Relaxed surfaces of CsAlSi3P4 (P21/m)

Miller indices refer to the conventional cell with roughly a = 6.2 Å, b = 7.2 Å, c = 10.5 Å, beta = 102.5°. A slab's termination, or an adsorbate's site, needn't be the most stable one. Unless it was free, the lattice is the bulk crystal's, which may come from another functional.

A (001) slab (2 Al, 2 Cs, 8 P and 6 Si atoms), relaxed in r2SCAN+rVV10:
18
Lattice="6.2422 0 0 0 7.2037 0 0 0 26.6425" pbc="T T F"
Cs 0.001 1.801 8.487
P 5.045 0.057 11.145
P 5.045 3.545 11.145
P 1.771 5.403 11.11
P 1.95 1.801 11.263
Si 0.831 3.608 12.132
Al 3.936 5.403 12.054
Si 0.831 7.197 12.132
Si 4.045 1.801 12.168
Si 0.862 0.006 14.51
Si 0.862 3.596 14.51
Si 3.89 5.403 14.474
Al 4 1.801 14.588
P 5.985 5.403 15.38
P 6.164 1.801 15.532
P 2.89 3.659 15.497
P 2.89 7.146 15.497
Cs 1.692 5.403 18.155

A (001) slab (4 Al, 4 Cs, 16 P and 12 Si atoms), relaxed in r2SCAN+rVV10 with the first 18 atoms held:
36
Lattice="6.2422 0 0 0 7.2037 0 0 0 36.8795" pbc="T T F"
Al 3.977 1.801 14.55
Si 0.861 3.61 14.514
Si 3.904 5.403 14.508
Si 0.861 7.196 14.514
P 5.994 5.403 15.441
P 6.157 1.801 15.522
P 2.884 3.661 15.534
P 2.884 7.144 15.534
Cs 4.091 1.801 18.427
Cs 1.57 5.403 18.452
P 2.776 0.059 21.345
P 2.776 3.543 21.345
P 5.909 1.801 21.439
P 5.745 5.403 21.358
Al 1.683 5.403 22.33
Si 4.799 0.008 22.365
Si 1.756 1.801 22.372
Si 4.799 3.594 22.365
Cs 6.231 1.801 8.486
P 5.043 0.047 11.145
P 5.043 3.555 11.145
P 1.777 5.403 11.114
P 1.94 1.801 11.26
Si 4.041 1.801 12.143
Si 0.829 3.612 12.135
Al 3.932 5.403 12.083
Si 0.829 7.193 12.135
Si 4.831 0.01 24.744
Si 4.831 3.591 24.744
Si 1.619 5.403 24.736
Al 1.728 1.801 24.797
P 3.721 5.403 25.62
P 0.617 3.649 25.735
P 0.617 7.157 25.735
P 3.884 1.801 25.766
Cs 5.671 5.403 28.393
